Relaxed structures: Pmn21 Ag3PSe4(010) on P21/m Zn3Mo2O9(001)

1 cell of Ag3PSe4(010) on 1 of Zn3Mo2O9(001), with [001] along [010]; the film is strained by +4.0% and −3.1% in the plane and −0.7% along its normal. The learned potential PET-MAD placed the film on the substrate, for up to three pairs of terminations. DFT then relaxed up to 6 Å on each side of the interface, with the rest of the substrate held and the rest of the film rigid, and the same atoms of each slab alone.

The interface (24 Ag, 12 Mo, 54 O, 8 P, 32 Se and 18 Zn atoms), relaxed in r2SCAN+rVV10:
148
Lattice="7.0909 0 0 0 7.7214 0 0 0 64" pbc="T T F"
O 5.319 0.203 7.425
O 0.253 2.396 7.777
O 3.292 2.394 7.77
O 3.792 5.528 7.776
O 6.844 5.529 7.779
Zn 5.316 2.044 7.956
O 1.771 7.71 8.005
Zn 1.771 5.798 8.117
Mo 5.317 6.35 8.22
Mo 1.773 1.704 8.412
O 5.31 2.271 9.848
O 1.778 5.024 9.875
O 5.315 6.626 9.96
O 1.776 1.819 10.171
Mo 5.319 2.496 11.577
Mo 1.774 5.426 11.587
O 5.325 4.222 11.876
Zn 5.318 6.159 11.855
O 0.344 6.393 12
O 3.205 6.393 12.002
Zn 1.773 1.985 12.12
O 3.878 1.727 12.273
O 6.761 1.722 12.264
O 1.773 3.917 12.487
O 5.318 7.024 13.619
Zn 0 0.067 13.666
Zn 3.545 0.067 13.666
O 1.773 0.83 13.712
O 5.318 3.938 14.844
O 0.341 6.18 15.147
O 3.205 6.18 15.147
Zn 5.318 5.861 15.187
O 3.886 1.468 15.312
O 6.751 1.468 15.312
Zn 1.773 1.767 15.422
O 1.773 3.695 15.595
Mo 5.318 2.427 15.752
Mo 1.773 5.428 15.889
O 5.318 5.999 17.123
O 1.773 1.165 17.279
O 5.318 2.796 17.471
O 1.773 5.683 17.627
Mo 5.318 6.253 18.86
Mo 1.773 1.534 18.997
O 5.318 0.266 19.154
Zn 5.318 2.194 19.328
O 0.34 2.492 19.438
O 3.205 2.492 19.438
O 3.886 5.502 19.603
O 6.75 5.502 19.603
Zn 1.773 5.821 19.563
O 1.773 0.023 19.906
O 5.318 3.13 21.038
Zn 0 3.894 21.084
Zn 3.545 3.894 21.084
O 1.773 4.658 21.13
O 5.318 0.044 22.262
Zn 5.318 1.967 22.605
O 0.341 2.286 22.566
O 3.205 2.286 22.566
O 3.886 5.296 22.731
O 6.751 5.296 22.731
Zn 1.773 5.594 22.84
O 1.773 7.522 23.014
Mo 5.318 6.254 23.171
Mo 1.773 1.534 23.308
O 5.332 2.111 24.528
O 1.817 4.923 24.685
O 5.309 6.636 24.881
O 1.762 1.787 25.042
Mo 5.306 2.366 26.256
Mo 1.794 5.291 26.402
O 5.274 4.09 26.554
Zn 5.292 6.007 26.733
O 0.339 6.226 26.807
O 3.196 6.273 26.869
O 3.858 1.609 26.955
O 6.755 1.65 26.999
Zn 1.767 1.892 27.018
O 1.792 3.804 27.335
O 5.349 7.069 28.323
Zn 0.014 7.706 28.274
Zn 3.584 0.086 28.376
O 1.76 0.628 28.519
Se 4.888 5.018 30.018
Se 4.947 1.454 30.325
Ag 0.428 1.454 30.716
Se 1.986 3.519 31.1
Ag 0.01 5.545 31.08
P 4.219 3.321 31.297
Ag 4.443 6.956 31.773
Se 1.676 7.237 32.008
Se 5.178 3.412 33.317
Ag 0.82 3.385 33.447
P 0.698 7.268 34.015
Se 5.562 7.286 34.134
Ag 3.957 1.677 34.803
Ag 3.965 5.148 34.799
Se 1.403 1.341 35.114
Se 1.405 5.476 35.111
Se 4.953 1.621 37.291
Se 4.947 5.202 37.297
Ag 0.42 1.273 37.61
Ag 0.41 5.554 37.597
Se 2 3.413 38.329
P 4.223 3.409 38.413
Ag 4.359 7.276 38.835
Se 1.645 7.267 39.108
Se 5.183 3.407 40.42
Ag 0.806 3.408 40.684
P 0.682 7.27 41.114
Se 5.55 7.272 41.191
Ag 3.957 1.677 41.92
Ag 3.965 5.148 41.916
Se 1.403 1.341 42.232
Se 1.405 5.476 42.228
Se 4.953 1.621 44.408
Se 4.947 5.202 44.415
Ag 0.42 1.273 44.728
Ag 0.41 5.554 44.714
Se 2 3.413 45.446
P 4.223 3.409 45.531
Ag 4.359 7.276 45.952
Se 1.645 7.267 46.225
Se 5.183 3.407 47.537
Ag 0.806 3.408 47.801
P 0.682 7.27 48.231
Se 5.55 7.272 48.308
Ag 3.957 1.677 49.038
Ag 3.965 5.148 49.034
Se 1.403 1.341 49.349
Se 1.405 5.476 49.346
Se 4.953 1.621 51.526
Se 4.947 5.202 51.532
Ag 0.42 1.273 51.845
Ag 0.41 5.554 51.832
Se 2.005 3.412 52.491
P 4.236 3.409 52.617
Ag 4.349 7.274 53.205
Se 1.562 7.269 53.421
Se 5.188 3.404 54.612
Ag 1.04 3.42 54.933
Ag 3.593 1.533 55.443
Ag 3.588 5.253 55.455
P 0.594 7.275 55.467
Se 5.457 7.257 55.63
Se 1.311 1.336 56.576
Se 1.317 5.497 56.583

The strained slab of Pmn21 Ag3PSe4(010) alone (24 Ag, 8 P and 32 Se atoms), relaxed in r2SCAN+rVV10:
64
Lattice="7.0909 0 0 0 7.7214 0 0 0 40.32" pbc="T T F"
Se 4.864 1.624 6.917
Se 4.864 5.191 6.923
Se 1.92 3.399 7.869
Ag 0.06 1.401 8.02
P 4.164 3.406 8.04
Ag 0.062 5.392 8.032
Ag 4.612 7.271 8.529
Se 1.67 7.263 8.865
Se 5.118 3.403 10.081
Ag 0.795 3.402 10.282
P 0.701 7.264 10.855
Se 5.554 7.267 10.981
Ag 3.959 1.672 11.643
Ag 3.967 5.143 11.639
Se 1.405 1.336 11.955
Se 1.407 5.471 11.951
Se 4.955 1.616 14.131
Se 4.949 5.197 14.138
Ag 0.412 5.549 14.437
Ag 0.422 1.268 14.451
Se 2.002 3.408 15.169
P 4.225 3.404 15.253
Ag 4.361 7.271 15.675
Se 1.647 7.261 15.948
Se 5.185 3.402 17.26
Ag 0.808 3.403 17.524
P 0.684 7.265 17.954
Se 5.552 7.267 18.031
Ag 3.959 1.672 18.76
Ag 3.967 5.143 18.757
Se 1.405 1.336 19.072
Se 1.407 5.471 19.069
Se 4.955 1.616 21.248
Se 4.949 5.197 21.255
Ag 0.422 1.268 21.568
Ag 0.412 5.549 21.555
Se 2.002 3.408 22.286
P 4.225 3.404 22.371
Ag 4.361 7.271 22.792
Se 1.647 7.261 23.065
Se 5.185 3.402 24.377
Ag 0.808 3.403 24.642
P 0.684 7.265 25.071
Se 5.552 7.267 25.148
Ag 3.959 1.672 25.878
Ag 3.967 5.143 25.874
Se 1.405 1.336 26.189
Se 1.407 5.471 26.186
Se 4.955 1.616 28.366
Se 4.949 5.197 28.372
Ag 0.422 1.268 28.685
Ag 0.412 5.549 28.672
Se 2.007 3.406 29.331
P 4.238 3.404 29.457
Ag 4.35 7.269 30.045
Se 1.564 7.263 30.261
Se 5.189 3.399 31.452
Ag 1.042 3.415 31.773
Ag 3.594 1.528 32.283
Ag 3.589 5.248 32.295
P 0.596 7.27 32.307
Se 5.459 7.252 32.47
Se 1.313 1.331 33.416
Se 1.319 5.492 33.423

The interface (24 Ag, 12 Mo, 54 O, 8 P, 32 Se and 18 Zn atoms), relaxed in r2SCAN+rVV10:
148
Lattice="7.0909 0 0 0 7.7214 0 0 0 64" pbc="T T F"
O 5.316 3.381 7.361
O 1.771 4.559 7.437
Zn 3.543 3.959 7.518
Zn 7.089 3.959 7.519
O 5.312 0.161 8.487
Zn 5.316 2.074 8.791
O 0.332 2.291 8.79
O 3.212 2.291 8.792
O 3.875 5.458 9.003
O 6.758 5.463 8.997
Zn 1.77 5.648 9.039
O 1.772 7.57 9.194
Mo 5.315 6.405 9.43
Mo 1.772 1.564 9.532
O 5.317 2.199 10.758
O 1.774 5.049 10.919
O 5.317 6.798 11.14
O 1.771 1.802 11.267
Mo 5.318 2.426 12.492
Mo 1.773 5.428 12.629
O 5.318 4.16 12.786
Zn 5.318 6.088 12.96
O 0.34 6.386 13.07
O 3.205 6.386 13.07
O 3.886 1.674 13.235
O 6.75 1.674 13.235
Zn 1.773 1.994 13.195
O 1.773 3.917 13.538
Zn 0 0.067 14.716
Zn 3.545 0.067 14.716
O 5.318 7.024 14.67
O 1.773 0.83 14.762
O 5.318 3.938 15.894
Zn 5.318 5.861 16.237
O 0.341 6.18 16.198
O 3.205 6.18 16.198
O 3.886 1.468 16.363
O 6.751 1.468 16.363
Zn 1.773 1.767 16.472
O 1.773 3.695 16.646
Mo 5.318 2.427 16.803
Mo 1.773 5.428 16.94
O 5.318 5.999 18.173
O 1.773 1.165 18.33
O 5.318 2.796 18.521
O 1.773 5.683 18.677
Mo 5.318 6.253 19.911
Mo 1.773 1.534 20.048
O 5.318 0.266 20.205
Zn 5.318 2.194 20.378
O 0.34 2.492 20.488
O 3.205 2.492 20.488
Zn 1.773 5.821 20.613
O 3.886 5.502 20.653
O 6.75 5.502 20.653
O 1.773 0.023 20.956
O 5.318 3.13 22.088
Zn 0 3.894 22.135
Zn 3.545 3.894 22.135
O 1.773 4.658 22.181
O 5.318 0.044 23.313
O 0.345 2.226 23.514
Zn 5.317 1.96 23.647
O 3.208 2.253 23.578
O 3.898 5.289 23.829
O 6.758 5.289 23.817
Zn 1.782 5.52 23.946
O 1.791 7.461 23.98
Mo 5.33 6.268 24.235
Mo 1.766 1.468 24.257
O 5.359 2 25.591
O 1.786 4.968 25.829
O 5.35 6.739 25.922
O 1.702 1.719 25.989
Mo 5.315 2.447 27.284
O 5.389 4.203 27.298
Mo 1.806 5.405 27.534
Zn 1.73 2.107 27.836
Zn 5.391 6.113 27.767
O 3.308 6.25 27.906
O 0.378 6.378 27.907
O 3.774 1.886 27.996
O 6.781 1.807 28.117
O 1.706 3.902 28.52
Se 5.385 7.338 30.119
Se 5.409 3.766 30.422
Ag 0.837 3.908 30.906
Ag 0.54 0.225 31.025
Se 2.483 5.921 31.282
P 4.695 5.607 31.378
Ag 4.853 1.607 31.866
Se 2.133 1.911 32.056
Se 5.655 5.793 33.391
Ag 1.257 5.734 33.574
P 1.168 1.907 34.076
Se 6.034 1.923 34.198
Ag 4.43 4.039 34.872
Ag 4.438 7.509 34.868
Se 1.878 0.116 35.18
Se 1.876 3.703 35.183
Se 5.426 3.983 37.36
Se 5.42 7.564 37.366
Ag 0.883 0.195 37.666
Ag 0.893 3.635 37.679
Se 2.474 5.775 38.398
P 4.696 5.771 38.482
Ag 4.832 1.916 38.903
Se 2.118 1.907 39.177
Se 5.656 5.769 40.489
Ag 1.28 5.77 40.753
P 1.156 1.91 41.183
Se 6.023 1.912 41.26
Ag 4.43 4.039 41.989
Ag 4.438 7.509 41.985
Se 1.878 0.116 42.297
Se 1.876 3.703 42.301
Se 5.426 3.983 44.477
Se 5.42 7.564 44.484
Ag 0.883 0.195 44.783
Ag 0.893 3.635 44.797
Se 2.474 5.775 45.515
P 4.696 5.771 45.599
Ag 4.832 1.916 46.021
Se 2.118 1.907 46.294
Se 5.656 5.769 47.606
Ag 1.28 5.77 47.87
P 1.156 1.91 48.3
Se 6.023 1.912 48.377
Ag 4.43 4.039 49.106
Ag 4.438 7.509 49.102
Se 1.878 0.116 49.414
Se 1.876 3.703 49.418
Se 5.426 3.983 51.594
Se 5.42 7.564 51.601
Ag 0.883 0.195 51.9
Ag 0.893 3.635 51.914
Se 2.478 5.773 52.56
P 4.709 5.771 52.685
Ag 4.822 1.914 53.274
Se 2.035 1.909 53.49
Se 5.661 5.766 54.681
Ag 1.513 5.781 55.002
P 1.068 1.915 55.535
Ag 4.066 3.894 55.512
Ag 4.061 7.615 55.524
Se 5.93 1.897 55.699
Se 1.784 3.698 56.645
Se 1.79 0.137 56.652

The interface (24 Ag, 12 Mo, 54 O, 8 P, 32 Se and 18 Zn atoms), relaxed in r2SCAN+rVV10:
148
Lattice="7.0909 0 0 0 7.7214 0 0 0 64" pbc="T T F"
O 1.774 5.267 6.622
O 5.31 1.805 6.684
O 5.32 4.227 8.126
Mo 5.317 2.444 8.241
Mo 1.773 5.644 8.26
O 0.24 6.542 8.666
O 3.308 6.542 8.667
Zn 5.317 5.953 8.836
O 3.802 1.856 9.064
O 6.835 1.854 9.057
O 1.773 4.128 9.197
Zn 1.772 2.271 9.302
Zn 3.556 0.105 10.368
Zn 7.076 0.112 10.366
O 5.318 7.033 10.432
O 1.774 0.823 10.561
O 5.316 3.938 11.629
O 0.345 6.164 11.936
O 3.201 6.163 11.935
Zn 5.317 5.869 11.996
O 3.889 1.473 12.121
O 6.748 1.477 12.117
Zn 1.773 1.754 12.261
O 1.773 3.695 12.394
Mo 5.318 2.427 12.551
Mo 1.773 5.428 12.688
O 5.318 5.999 13.922
O 1.773 1.165 14.078
O 5.318 2.796 14.269
O 1.773 5.683 14.426
Mo 5.318 6.253 15.659
Mo 1.773 1.534 15.796
O 5.318 0.266 15.953
Zn 5.318 2.194 16.127
O 0.34 2.492 16.236
O 3.205 2.492 16.236
O 3.886 5.502 16.401
O 6.75 5.502 16.401
Zn 1.773 5.821 16.362
O 1.773 0.023 16.705
O 5.318 3.13 17.837
Zn 0 3.894 17.883
Zn 3.545 3.894 17.883
O 1.773 4.658 17.929
O 5.318 0.044 19.061
Zn 5.318 1.967 19.404
O 0.341 2.286 19.364
O 3.205 2.286 19.364
O 3.886 5.296 19.529
O 6.751 5.296 19.529
Zn 1.773 5.594 19.639
O 1.773 7.522 19.813
Mo 5.318 6.254 19.97
Mo 1.773 1.534 20.107
O 5.318 2.105 21.34
O 1.773 4.992 21.497
O 5.318 6.623 21.688
O 1.773 1.789 21.844
Mo 5.318 2.359 23.078
Mo 1.773 5.361 23.215
O 5.316 4.101 23.343
Zn 5.316 6.037 23.5
O 3.197 6.326 23.648
O 0.347 6.318 23.654
O 3.889 1.617 23.829
O 6.749 1.622 23.827
Zn 1.776 1.921 23.776
O 1.775 3.855 24.142
O 5.323 6.972 25.202
O 1.763 0.754 25.347
Zn 0.008 7.691 25.384
Zn 3.526 7.677 25.382
O 5.298 3.629 26.293
Zn 5.339 5.499 26.431
O 3.288 5.921 26.683
O 0.267 5.93 26.757
Zn 1.748 1.794 26.986
O 3.773 1.249 27.076
O 6.828 1.279 27.092
Mo 5.289 2.213 27.382
Mo 1.799 5.336 27.541
O 1.813 3.559 27.625
O 5.244 2.81 28.953
O 1.871 5.964 29.116
Se 0.203 0.582 30.736
Se 0.231 4.143 30.906
Ag 2.44 0.115 31.81
Ag 2.614 4.154 31.831
Se 4.346 2.148 31.865
P 6.588 2.328 31.946
Ag 6.965 6.28 32.418
Se 4.096 6.114 32.747
Se 0.45 2.241 33.982
Ag 3.177 2.249 34.223
P 3.109 6.109 34.74
Se 0.874 6.106 34.851
Ag 6.367 0.515 35.532
Ag 6.374 3.986 35.528
Se 3.813 0.179 35.843
Se 3.814 4.314 35.84
Se 0.271 0.46 38.02
Se 0.266 4.04 38.026
Ag 2.83 0.111 38.339
Ag 2.82 4.393 38.326
P 6.633 2.247 39.142
Se 4.41 2.252 39.058
Ag 6.769 6.114 39.563
Se 4.054 6.105 39.837
Se 0.502 2.246 41.149
Ag 3.216 2.246 41.413
P 3.092 6.108 41.843
Se 0.869 6.11 41.92
Ag 6.367 0.515 42.649
Ag 6.374 3.986 42.645
Se 3.813 0.179 42.961
Se 3.814 4.314 42.957
Se 0.271 0.46 45.137
Se 0.266 4.04 45.144
Ag 2.82 4.393 45.443
Ag 2.83 0.111 45.456
Se 4.41 2.252 46.175
P 6.633 2.247 46.259
Ag 6.769 6.114 46.681
Se 4.054 6.105 46.954
Se 0.502 2.246 48.266
Ag 3.216 2.246 48.53
Se 0.869 6.11 49.037
P 3.092 6.108 48.96
Ag 6.367 0.515 49.766
Ag 6.374 3.986 49.763
Se 3.813 0.179 50.078
Se 3.814 4.314 50.074
Se 0.271 0.46 52.255
Se 0.266 4.04 52.261
Ag 2.83 0.111 52.574
Ag 2.82 4.393 52.56
Se 4.414 2.25 53.22
P 6.646 2.247 53.346
Ag 6.758 6.112 53.934
Se 3.971 6.107 54.15
Se 0.506 2.242 55.341
Ag 3.449 2.258 55.662
Ag 6.002 0.371 56.172
Ag 5.997 4.092 56.184
P 3.004 6.113 56.196
Se 0.776 6.095 56.359
Se 3.72 0.174 57.305
Se 3.727 4.335 57.312
